Relaxed surfaces of Ba3Nb2O8 (R-3)

Miller indices refer to the conventional cell with roughly a = 6.1 Å, c = 21.4 Å. A slab's termination, or an adsorbate's site, needn't be the most stable one. Unless it was free, the lattice is the bulk crystal's, which may come from another functional.

A (01-15) slab (12 Ba, 8 Nb and 32 O atoms), relaxed in r2SCAN:
52
Lattice="6.069 0 0 3.0345 11.2859 0 0 0 28.3974" pbc="T T F"
O 6.705 4.425 8.022
O 1.438 0.968 8.299
O 4.365 1.205 8.469
O 6.434 7.401 8.68
Ba 2.745 3.174 9.118
Ba 6.006 10.205 9.071
Nb 6.13 5.632 9.229
Nb 5.96 0.758 9.254
Ba 2.943 7.612 9.467
O 2.788 10.2 9.567
O 4.337 5.359 9.747
O 7.318 5.266 10.627
O 6.189 1.59 10.894
O 4.802 8.393 11.171
O 2.945 0.049 11.332
O 7.862 8.14 11.759
O 3.221 3.079 11.868
Nb 6.12 8.019 12.423
Ba 6.106 3.549 12.546
Ba 3.284 10.386 12.532
Nb 3.107 1.367 12.604
Ba 3.069 5.757 12.633
O 5.825 6.312 13.098
O 4.559 1.006 13.701
O 1.614 1.249 13.695
O 5.882 9.238 13.765
O 3.221 7.349 14.633
O 4.455 4.052 14.702
O 1.51 4.295 14.696
O 3.279 10.275 15.3
Nb 2.962 3.935 15.794
Ba 6.035 10.83 15.765
Ba 6.032 1.752 15.852
Ba 5.819 6.201 15.866
Nb 2.984 8.568 15.975
O 2.848 2.223 16.529
O 7.311 8.447 16.638
O 3.124 5.252 17.066
O 4.302 8.194 17.227
O 5.949 3.711 17.503
O 4.82 0.035 17.771
O 4.766 11.228 18.65
O 6.316 6.387 18.83
Ba 6.16 8.975 18.931
Nb 6.178 4.543 19.143
Nb 2.973 10.955 19.168
Ba 3.324 2.127 19.279
Ba 3.098 6.382 19.326
O 2.669 9.186 19.717
O 1.704 4.096 19.928
O 4.631 4.333 20.099
O 5.433 0.876 20.376

A (0001) slab (6 Ba, 4 Nb and 16 O atoms), relaxed in r2SCAN:
26
Lattice="6.069 0 0 -3.0345 5.2559 0 0 0 28.6432" pbc="T T F"
Ba 0 0 8.05
O 2.592 0.067 8.609
O 4.715 2.211 8.609
O 1.796 2.978 8.609
Nb 3.035 1.752 9.23
O 0 0 10.478
Ba 0 3.504 10.69
O 3.035 1.752 11.071
Nb 0 0 12.32
O 0.146 1.743 12.92
O -1.598 4.258 12.92
O 1.452 4.511 12.92
Ba 3.035 1.752 13.628
Ba 0 3.504 15.015
O 1.583 0.745 15.723
O 4.632 0.998 15.723
O 2.888 3.513 15.723
Nb 0 0 16.323
O 0 3.504 17.573
Ba 3.035 1.752 17.953
O 0 0 18.165
Nb 0 3.504 19.413
O 1.238 2.278 20.034
O -1.681 3.045 20.034
O 0.443 5.189 20.034
Ba 0 0 20.594

A (10-11) slab (18 Ba, 12 Nb and 48 O atoms), relaxed in r2SCAN with the first 28 atoms held:
78
Lattice="7.9319 0 0 -3.2882 11.2147 0 0 0 31.1106" pbc="T T F"
Ba 2.322 2.323 13.004
Ba 4.644 7.93 13.004
Ba 6.439 3.903 14.02
Ba 0.829 9.51 14.02
O 4.579 1.198 14.199
O -0.07 1.567 14.227
O -1.031 6.806 14.199
O 2.252 7.174 14.227
O 1.165 4.358 14.522
O 3.487 9.966 14.522
O 4.128 4.86 14.636
O -1.482 10.467 14.636
Nb 2.483 5.541 15.074
Nb -3.127 11.148 15.074
Nb 4.482 1.428 16.036
Nb -1.128 7.036 16.036
O 2.838 2.109 16.475
O 5.16 7.717 16.475
O 5.8 2.611 16.588
O 0.19 8.218 16.588
O 0.065 0.163 16.912
O -0.897 5.402 16.884
O 2.387 5.771 16.912
O 1.425 11.01 16.884
Ba 0.527 3.066 17.09
Ba 2.849 8.674 17.09
Ba 4.644 4.646 18.107
Ba -0.966 10.253 18.107
Ba 4.594 11.184 8.472
Ba -1.52 7.135 9.038
Ba 4.027 1.756 9.113
O -1.083 10.094 9.056
O 1.485 2.228 9.155
O 4.325 4.443 9.168
O 4.072 8.454 9.221
O 2.169 10.618 9.235
O -0.165 4.918 9.258
O 6.608 2.048 9.402
O 1.008 7.722 9.531
Nb 0.059 3.216 9.859
Nb 2.385 8.883 9.887
Nb -1.104 10.311 10.887
Nb 4.398 4.713 10.96
O -2.793 10.996 11.173
O 5.707 5.999 11.379
O 3.447 0.339 11.457
O 4.741 3.033 11.708
O 0.1 3.309 11.717
O 2.795 5.209 11.702
O 2.447 9.04 11.74
O -0.924 8.703 11.779
Ba 0.541 6.305 11.905
Ba 6.142 0.735 12.002
Ba 6.434 0.627 19.109
Ba 0.815 6.272 19.205
O 2.279 3.873 19.331
O 6.84 3.536 19.371
O -1.439 7.368 19.408
O 1.255 9.267 19.394
O 4.547 9.543 19.403
O 1.197 1.023 19.654
O 3.58 6.577 19.731
O 4.148 1.581 19.937
Nb 2.459 2.265 20.223
Nb 4.889 7.863 20.151
Nb -1.029 3.693 21.224
Nb 1.297 9.36 21.252
O 0.348 4.854 21.579
O 2.679 10.529 21.709
O 7.118 1.958 21.876
O 5.215 4.122 21.89
O 1.521 7.658 21.852
O 4.963 8.133 21.943
O -0.13 10.348 21.956
Ba -2.671 10.82 21.998
O 2.438 2.483 22.055
Ba 2.875 5.441 22.072
Ba 4.693 1.392 22.639

A (01-12) slab (9 Ba, 6 Nb and 24 O atoms), relaxed in r2SCAN:
39
Lattice="6.069 0 0 0 7.9319 0 0 0 29.5942" pbc="T T F"
O 3.693 2.955 7.752
Ba 5.956 3.975 8.347
O 3.618 0.122 8.769
Nb 3.142 1.844 9.101
O 1.294 2.088 9.526
O 1.38 5.559 9.911
O 4.594 5.331 10.102
Ba 5.845 7.809 10.275
O 4.293 2.249 10.526
Nb 2.951 5.695 10.907
O 3.094 7.299 11.801
Ba 6.048 3.833 11.96
O 2.735 4.42 12.236
O 0.234 1.149 12.632
Ba 3.043 1.749 12.916
O 6.038 6.137 13.125
Nb 0.005 7.775 13.94
O 4.661 3.382 14.444
O 4.463 0.105 14.811
O 1.606 3.183 14.783
Ba 3.035 5.61 14.797
O 1.408 7.838 15.15
Nb 6.064 3.445 15.654
O 0.031 5.083 16.47
Ba 3.026 1.539 16.678
O 5.835 2.14 16.963
O 3.334 6.8 17.359
Ba 0.021 7.388 17.635
O 2.975 3.921 17.794
Nb 3.118 5.525 18.687
O 1.776 1.039 19.068
Ba 0.224 3.411 19.32
O 1.475 5.889 19.492
O 4.689 5.661 19.683
O 4.775 1.201 20.069
Nb 2.927 1.445 20.493
O 2.451 3.166 20.825
Ba 0.113 7.245 21.247
O 2.376 0.333 21.842
